Relaxed structures from a DFT study of Ga on Si's site at the 30° Shockley partial in Si (Fd-3m)

They can include metastable forms and reference structures, such as a clean host or a free molecule. Learned potentials proposed many of the starting structures, and made any amorphous part.

The defect in the dipole's cell (GaSi575), relaxed in r2SCAN:
576
Lattice="20.5541 -18.8822 0.9265 19.5229 18.8822 -0.7957 0 0 15.3992" pbc="T T T"
Si 11.99 9.029 -0.319
Si 27.567 9.824 -0.266
Si 16.498 5.889 -0.152
Si 25.383 6.671 -0.178
Si 25.361 9.02 -0.187
Si 14.229 9.811 -0.203
Si 14.253 12.18 -0.18
Si 16.55 3.532 -0.086
Si 23.229 3.528 -0.075
Si 23.173 5.882 -0.128
Si 18.724 6.667 -0.125
Si 18.704 9.025 -0.14
Si 20.928 9.805 -0.137
Si 20.937 12.163 -0.107
Si 23.157 12.949 -0.135
Si 16.496 12.953 -0.116
Si 23.194 15.306 -0.067
Si 21.02 2.74 -0.049
Si 16.558 15.314 -0.04
Si 18.8 16.105 -0.018
Si 12.379 -0.411 0.139
Si 18.916 -0.398 0.08
Si 14.551 0.388 0.067
Si 21.121 0.385 0.059
Si 25.769 -2.75 0.249
Si 12.422 -2.779 0.265
Si 28.101 -6.673 0.402
Si 10.288 -6.035 0.435
Si 10.283 -3.727 0.434
Ga 30.338 -3.433 0.422
Si 30.325 -5.853 0.505
Si 8.047 -6.726 0.553
Si 5.877 -2.773 0.668
Si 32.626 -2.707 0.849
Si 5.952 -0.392 0.846
Si 3.787 0.41 0.94
Si 39.552 -0.409 1.068
Si 37.359 0.395 1.124
Si 4.064 2.764 1.163
Si 6.331 3.531 1.242
Si 32.848 -0.38 1.3
Si 6.377 5.895 1.319
Si 33.117 3.605 1.438
Si 33.135 5.944 1.483
Si 8.626 6.649 1.518
Si 28.702 6.716 1.609
Si 28.688 9.054 1.63
Si 10.88 9.835 1.587
Si 9.185 -0.624 1.715
Si 10.949 2.694 1.679
Si 30.909 2.863 1.655
Si 13.135 5.879 1.679
Si 26.505 5.896 1.735
Si 15.354 9.031 1.735
Si 24.253 9.799 1.747
Si 24.352 2.743 1.849
Si 13.173 3.516 1.761
Si 26.551 3.543 1.785
Si 19.842 5.881 1.808
Si 15.366 6.668 1.757
Si 22.06 6.663 1.798
Si 22.036 9.017 1.785
Si 17.587 9.809 1.782
Si 24.253 12.149 1.772
Si 17.604 12.17 1.811
Si 19.834 12.953 1.827
Si 24.483 0.388 1.935
Si 17.679 2.744 1.861
Si 19.898 3.525 1.866
Si 19.888 15.311 1.901
Si 22.112 16.107 1.881
Si 15.597 -0.4 2.041
Si 22.276 -0.4 1.975
Si 28.83 -0.386 1.952
Si 11.245 0.368 2.036
Si 17.802 0.391 2.002
Si 17.964 -16.117 2.1
Si 20.188 -15.32 2.08
Si 20.18 -3.534 2.112
Si 15.725 -2.755 2.128
Si 22.398 -2.754 2.116
Si 20.241 -12.962 2.154
Si 15.823 -12.159 2.208
Si 22.47 -12.178 2.169
Si 15.823 -9.809 2.232
Si 22.489 -9.817 2.198
Si 18.039 -9.026 2.194
Si 24.721 -9.038 2.243
Si 18.018 -6.672 2.181
Si 24.717 -6.674 2.222
Si 13.571 -5.906 2.243
Si 20.236 -5.89 2.17
Si 13.527 -3.552 2.192
Si 26.908 -3.517 2.228
Si 11.388 -9.066 2.349
Si 26.948 -5.885 2.293
Si 9.169 -2.884 2.326
Si 29.118 -2.701 2.315
Si 30.898 0.601 2.261
Si 29.202 -9.852 2.4
Si 11.375 -6.728 2.37
Si 31.445 -6.672 2.452
Si 6.941 -5.957 2.497
Si 6.96 -3.618 2.543
Si 33.692 -5.902 2.661
Si 33.763 -3.534 2.737
Si 7.255 0.366 2.695
Si 36.023 -2.778 2.829
Si 2.717 -0.406 2.858
Si 0.525 0.399 2.913
Si 36.295 -0.421 3.045
Si 34.134 0.394 3.142
Si 7.477 2.707 3.15
Si 34.205 2.77 3.317
Si 32.029 6.715 3.427
Si 9.747 3.433 3.536
Si 29.794 3.713 3.543
Si 9.752 5.824 3.477
Si 29.789 6.022 3.544
Si 11.993 9.022 3.535
Si 11.989 6.644 3.581
Si 27.582 9.809 3.583
Si 14.317 2.736 3.727
Si 27.65 2.776 3.717
Si 16.493 5.884 3.698
Si 23.182 5.882 3.72
Si 18.719 6.665 3.725
Si 25.394 6.674 3.669
Si 18.704 9.024 3.708
Si 25.368 9.024 3.661
Si 14.229 9.814 3.651
Si 20.928 9.807 3.712
Si 14.248 12.184 3.671
Si 20.943 12.165 3.74
Si 16.492 12.953 3.74
Si 23.166 12.951 3.713
Si 27.698 0.413 3.836
Si 21.028 2.742 3.799
Si 16.543 3.526 3.766
Si 23.237 3.527 3.772
Si 16.559 15.313 3.825
Si 23.215 15.31 3.778
Si 18.794 16.105 3.843
Si 18.957 -0.395 3.918
Si 25.529 -0.4 3.909
Si 14.438 0.385 3.948
Si 21.162 0.388 3.896
Si 21.276 -16.115 3.999
Si 16.886 -15.311 4.048
Si 23.517 -15.321 4.021
Si 19.057 -2.75 4.026
Si 12.225 -0.428 4.046
Si 16.921 -12.956 4.115
Si 23.577 -12.961 4.097
Si 19.139 -12.171 4.088
Si 19.148 -9.814 4.117
Si 21.371 -9.032 4.12
Si 21.354 -6.675 4.104
Si 16.904 -5.893 4.106
Si 23.579 -5.897 4.13
Si 16.849 -3.539 4.052
Si 23.518 -3.539 4.07
Si 12.414 -2.775 4.122
Si 25.735 -2.75 4.104
Si 25.819 -12.185 4.161
Si 12.509 -9.835 4.246
Si 25.846 -9.817 4.182
Si 14.714 -9.03 4.166
Si 14.694 -6.68 4.156
Si 28.097 -6.655 4.246
Si 28.086 -9.036 4.298
Si 10.245 -5.915 4.292
Si 30.336 -5.835 4.34
Si 10.224 -3.554 4.298
Si 30.335 -3.442 4.282
Si 8.045 -6.726 4.405
Si 5.918 -2.791 4.51
Si 6.132 -0.429 4.633
Si 32.628 -2.737 4.653
Si 3.924 0.393 4.744
Si 30.938 0.607 4.716
Si 32.99 -0.406 5.031
Si 39.495 -0.408 4.959
Si 37.302 0.396 5.027
Si 4.084 2.757 5.003
Si 6.346 3.522 5.075
Si 6.386 5.89 5.16
Si 33.133 3.613 5.259
Si 33.14 5.95 5.329
Si 30.934 2.859 5.374
Si 8.632 6.649 5.363
Si 10.876 9.844 5.428
Si 10.921 2.68 5.544
Si 13.127 5.866 5.535
Si 28.698 6.72 5.507
Si 28.688 9.057 5.504
Si 13.159 3.499 5.617
Si 26.541 3.552 5.64
Si 26.498 5.903 5.595
Si 15.36 6.66 5.609
Si 22.061 6.663 5.643
Si 15.353 9.024 5.584
Si 22.036 9.016 5.633
Si 17.587 9.804 5.632
Si 24.251 9.798 5.596
Si 24.249 12.146 5.626
Si 28.987 -0.361 5.685
Si 17.684 2.745 5.707
Si 24.345 2.745 5.708
Si 19.9 3.527 5.712
Si 19.844 5.882 5.655
Si 17.608 12.164 5.659
Si 19.839 12.95 5.674
Si 19.899 15.309 5.747
Si 22.125 16.108 5.723
Si 15.632 -0.401 5.845
Si 17.827 0.392 5.822
Si 24.446 0.39 5.829
Si 20.183 -15.318 5.938
Si 22.248 -0.401 5.854
Si 17.956 -16.116 5.96
Si 20.238 -12.96 6.007
Si 22.467 -12.172 6.022
Si 22.49 -9.812 6.049
Si 18.04 -9.026 6.046
Si 18.015 -6.672 6.035
Si 20.232 -5.891 6.023
Si 13.532 -3.556 6.04
Si 20.171 -3.536 5.967
Si 15.73 -2.755 5.969
Si 22.385 -2.755 5.973
Si 11.089 0.349 5.986
Si 15.827 -12.155 6.053
Si 15.824 -9.806 6.083
Si 24.723 -9.032 6.095
Si 24.719 -6.667 6.07
Si 13.576 -5.909 6.085
Si 26.954 -5.878 6.144
Si 26.92 -3.509 6.059
Si 29.16 -2.694 6.136
Si 29.202 -9.85 6.249
Si 11.388 -9.068 6.175
Si 11.379 -6.731 6.172
Si 31.442 -6.653 6.311
Si 9.143 -2.873 6.303
Si 6.935 -5.959 6.352
Si 6.944 -3.622 6.422
Si 33.689 -5.897 6.519
Si 33.727 -3.527 6.602
Si 7.091 0.396 6.648
Si 35.992 -2.767 6.677
Si 2.78 -0.405 6.656
Si 0.586 0.399 6.724
Si 36.153 -0.402 6.937
Si 9.141 -0.621 6.958
Si 33.943 0.417 7.048
Si 7.448 2.725 7.02
Si 34.158 2.78 7.171
Si 9.745 5.832 7.33
Si 32.03 6.716 7.276
Si 9.732 3.443 7.392
Si 29.853 3.543 7.379
Si 29.831 5.904 7.387
Si 11.983 6.65 7.428
Si 11.99 9.031 7.38
Si 27.567 9.824 7.433
Si 16.499 5.888 7.547
Si 25.381 6.676 7.522
Si 25.36 9.023 7.513
Si 14.23 9.811 7.497
Si 14.254 12.18 7.52
Si 27.855 0.417 7.627
Si 14.332 2.733 7.573
Si 27.661 2.764 7.554
Si 16.55 3.531 7.614
Si 23.226 3.53 7.625
Si 23.172 5.883 7.571
Si 18.725 6.666 7.575
Si 18.706 9.024 7.56
Si 20.929 9.805 7.563
Si 20.938 12.163 7.592
Si 23.158 12.948 7.565
Si 16.497 12.952 7.583
Si 23.198 15.305 7.632
Si 25.64 -0.396 7.727
Si 21.018 2.741 7.65
Si 16.557 15.313 7.66
Si 18.8 16.105 7.682
Si 21.291 -16.115 7.842
Si 12.379 -0.411 7.839
Si 18.913 -0.397 7.779
Si 14.552 0.386 7.766
Si 21.118 0.387 7.758
Si 16.861 -15.319 7.903
Si 23.53 -15.322 7.862
Si 23.583 -12.962 7.941
Si 19.132 -12.174 7.94
Si 16.837 -3.537 7.904
Si 23.533 -3.534 7.911
Si 19.043 -2.751 7.879
Si 25.76 -2.747 7.948
Si 16.91 -12.96 7.967
Si 25.825 -12.191 8.005
Si 19.148 -9.816 7.967
Si 25.847 -9.821 8.03
Si 14.708 -9.034 8.017
Si 21.372 -9.032 7.971
Si 14.683 -6.683 8.01
Si 21.358 -6.673 7.953
Si 16.893 -5.892 7.958
Si 23.584 -5.893 7.98
Si 12.422 -2.779 7.965
Si 12.494 -9.82 8.097
Si 28.086 -9.038 8.148
Si 28.09 -6.656 8.101
Si 10.288 -6.035 8.134
Si 10.283 -3.726 8.134
Si 30.326 -3.441 8.139
Si 30.326 -5.834 8.203
Si 8.048 -6.726 8.253
Si 5.88 -2.773 8.367
Si 32.598 -2.719 8.532
Si 5.953 -0.392 8.545
Si 3.788 0.411 8.64
Si 39.551 -0.408 8.768
Si 37.358 0.395 8.824
Si 4.065 2.766 8.863
Si 6.332 3.532 8.942
Si 32.821 -0.378 8.988
Si 6.378 5.897 9.019
Si 33.116 3.606 9.137
Si 33.134 5.945 9.183
Si 8.627 6.65 9.217
Si 28.701 6.717 9.308
Si 28.688 9.055 9.33
Si 10.876 9.843 9.28
Si 9.185 -0.625 9.414
Si 10.949 2.694 9.378
Si 30.907 2.872 9.352
Si 13.136 5.876 9.376
Si 26.503 5.9 9.432
Si 15.354 9.032 9.436
Si 24.252 9.8 9.448
Si 24.35 2.744 9.548
Si 13.174 3.513 9.459
Si 26.547 3.549 9.481
Si 19.842 5.881 9.509
Si 15.366 6.668 9.457
Si 22.059 6.663 9.498
Si 22.037 9.017 9.485
Si 17.587 9.809 9.481
Si 24.253 12.149 9.473
Si 17.604 12.169 9.511
Si 19.834 12.952 9.526
Si 28.83 -0.379 9.638
Si 24.478 0.39 9.633
Si 17.679 2.744 9.561
Si 19.897 3.525 9.566
Si 19.892 15.31 9.597
Si 22.115 16.107 9.578
Si 15.596 -0.401 9.741
Si 22.272 -0.4 9.672
Si 11.245 0.368 9.736
Si 17.802 0.391 9.703
Si 17.964 -16.117 9.8
Si 20.189 -15.32 9.78
Si 20.175 -3.535 9.81
Si 15.724 -2.755 9.829
Si 22.391 -2.754 9.813
Si 20.241 -12.962 9.854
Si 15.822 -12.159 9.907
Si 22.47 -12.178 9.869
Si 15.823 -9.809 9.932
Si 22.489 -9.817 9.898
Si 18.039 -9.027 9.894
Si 24.721 -9.038 9.945
Si 18.017 -6.673 9.88
Si 24.712 -6.675 9.922
Si 13.57 -5.906 9.943
Si 20.234 -5.89 9.87
Si 13.526 -3.552 9.892
Si 26.903 -3.524 9.915
Si 11.388 -9.065 10.049
Si 26.944 -5.888 10.001
Si 9.17 -2.884 10.026
Si 29.131 -2.707 9.993
Si 30.89 0.613 9.966
Si 29.201 -9.849 10.102
Si 11.375 -6.727 10.07
Si 31.446 -6.655 10.168
Si 6.942 -5.957 10.197
Si 6.962 -3.618 10.243
Si 33.696 -5.904 10.364
Si 33.739 -3.538 10.448
Si 7.256 0.366 10.395
Si 36.01 -2.776 10.519
Si 2.717 -0.406 10.556
Si 0.526 0.399 10.612
Si 36.287 -0.421 10.742
Si 34.12 0.378 10.842
Si 7.477 2.707 10.849
Si 34.198 2.76 11.014
Si 32.028 6.716 11.127
Si 9.747 3.434 11.235
Si 29.793 3.715 11.244
Si 9.752 5.825 11.176
Si 29.788 6.024 11.244
Si 11.994 9.021 11.227
Si 11.989 6.643 11.274
Si 14.228 9.815 11.349
Si 27.582 9.809 11.283
Si 14.317 2.736 11.427
Si 27.649 2.776 11.405
Si 16.493 5.884 11.398
Si 23.183 5.882 11.42
Si 18.719 6.665 11.425
Si 25.394 6.673 11.369
Si 18.704 9.024 11.409
Si 25.368 9.024 11.362
Si 20.928 9.807 11.412
Si 14.246 12.187 11.381
Si 20.943 12.165 11.44
Si 16.491 12.954 11.439
Si 23.165 12.951 11.413
Si 27.69 0.415 11.526
Si 21.028 2.741 11.499
Si 16.543 3.526 11.466
Si 23.237 3.527 11.473
Si 16.558 15.314 11.515
Si 23.215 15.309 11.477
Si 18.794 16.105 11.534
Si 18.957 -0.396 11.618
Si 25.523 -0.399 11.605
Si 14.438 0.385 11.648
Si 21.163 0.388 11.597
Si 21.276 -16.115 11.698
Si 16.881 -15.317 11.748
Si 23.517 -15.321 11.721
Si 19.057 -2.75 11.727
Si 12.225 -0.428 11.746
Si 16.918 -12.959 11.815
Si 23.577 -12.961 11.797
Si 19.137 -12.173 11.787
Si 19.147 -9.815 11.816
Si 21.37 -9.033 11.82
Si 21.353 -6.676 11.804
Si 16.904 -5.893 11.806
Si 23.579 -5.897 11.833
Si 16.849 -3.539 11.752
Si 23.518 -3.54 11.758
Si 12.414 -2.775 11.823
Si 25.734 -2.749 11.8
Si 25.819 -12.185 11.861
Si 12.509 -9.834 11.945
Si 25.846 -9.817 11.883
Si 14.714 -9.03 11.866
Si 14.694 -6.68 11.856
Si 28.085 -9.036 12.001
Si 28.095 -6.656 11.954
Si 10.244 -5.915 11.992
Si 10.224 -3.554 11.998
Si 30.326 -3.442 11.983
Si 8.045 -6.726 12.105
Si 30.332 -5.834 12.059
Si 5.918 -2.792 12.21
Si 6.132 -0.429 12.333
Si 32.619 -2.741 12.373
Si 3.924 0.392 12.443
Si 30.927 0.607 12.422
Si 32.979 -0.409 12.739
Si 39.493 -0.409 12.656
Si 37.298 0.394 12.726
Si 4.083 2.756 12.702
Si 6.345 3.52 12.775
Si 6.385 5.888 12.86
Si 33.132 3.611 12.958
Si 33.14 5.948 13.028
Si 30.932 2.859 13.075
Si 8.63 6.647 13.062
Si 10.88 9.835 13.121
Si 10.921 2.681 13.244
Si 13.125 5.868 13.232
Si 28.698 6.719 13.208
Si 28.688 9.056 13.204
Si 13.158 3.5 13.315
Si 26.545 3.545 13.338
Si 26.5 5.898 13.293
Si 15.359 6.661 13.307
Si 22.062 6.663 13.343
Si 15.352 9.025 13.284
Si 22.036 9.016 13.333
Si 17.586 9.805 13.33
Si 24.252 9.797 13.296
Si 24.248 12.146 13.326
Si 28.965 -0.361 13.367
Si 17.684 2.745 13.407
Si 24.347 2.743 13.407
Si 19.901 3.526 13.412
Si 19.844 5.882 13.355
Si 17.607 12.166 13.358
Si 19.838 12.951 13.372
Si 19.895 15.31 13.443
Si 22.122 16.107 13.42
Si 15.632 -0.401 13.545
Si 17.829 0.392 13.523
Si 24.448 0.389 13.531
Si 20.181 -15.319 13.636
Si 22.251 -0.402 13.553
Si 17.955 -16.118 13.659
Si 20.237 -12.96 13.706
Si 22.466 -12.173 13.721
Si 22.489 -9.812 13.748
Si 18.04 -9.026 13.746
Si 18.016 -6.672 13.734
Si 20.233 -5.891 13.723
Si 13.533 -3.556 13.74
Si 20.177 -3.535 13.665
Si 26.919 -3.501 13.744
Si 15.731 -2.755 13.669
Si 22.394 -2.756 13.671
Si 11.089 0.349 13.686
Si 15.827 -12.156 13.753
Si 15.824 -9.807 13.782
Si 24.722 -9.032 13.796
Si 24.724 -6.666 13.772
Si 13.576 -5.909 13.785
Si 29.139 -2.673 13.819
Si 11.388 -9.069 13.875
Si 11.379 -6.731 13.871
Si 26.957 -5.873 13.852
Si 29.203 -9.853 13.951
Si 31.44 -6.672 14.025
Si 9.143 -2.873 14.003
Si 6.935 -5.959 14.052
Si 6.942 -3.622 14.122
Si 33.682 -5.892 14.224
Si 33.741 -3.52 14.321
Si 7.09 0.395 14.348
Si 36.002 -2.769 14.368
Si 2.779 -0.405 14.354
Si 0.584 0.397 14.422
Si 36.153 -0.405 14.636
Si 9.141 -0.621 14.658
Si 7.447 2.725 14.72
Si 33.944 0.42 14.752
Si 34.16 2.781 14.869
Si 9.745 5.831 15.03
Si 32.031 6.714 14.975
Si 9.731 3.443 15.091
Si 29.854 3.54 15.082
Si 29.832 5.901 15.088
Si 11.984 6.65 15.128
Si 27.859 0.411 15.331
Si 14.33 2.736 15.273
Si 27.663 2.757 15.256
Si 25.643 -0.399 15.428
Si 21.288 -16.117 15.541
Si 16.861 -15.318 15.601
Si 23.527 -15.326 15.561
Si 23.58 -12.967 15.64
Si 19.132 -12.174 15.639
Si 16.841 -3.537 15.604
Si 23.541 -3.532 15.612
Si 19.049 -2.752 15.578
Si 16.911 -12.96 15.667
Si 25.82 -12.198 15.705
Si 19.148 -9.815 15.666
Si 25.843 -9.831 15.729
Si 14.708 -9.034 15.717
Si 21.372 -9.031 15.67
Si 14.683 -6.683 15.709
Si 21.36 -6.673 15.653
Si 16.894 -5.892 15.658
Si 23.587 -5.892 15.68
Si 12.494 -9.821 15.796
Si 28.075 -9.047 15.847
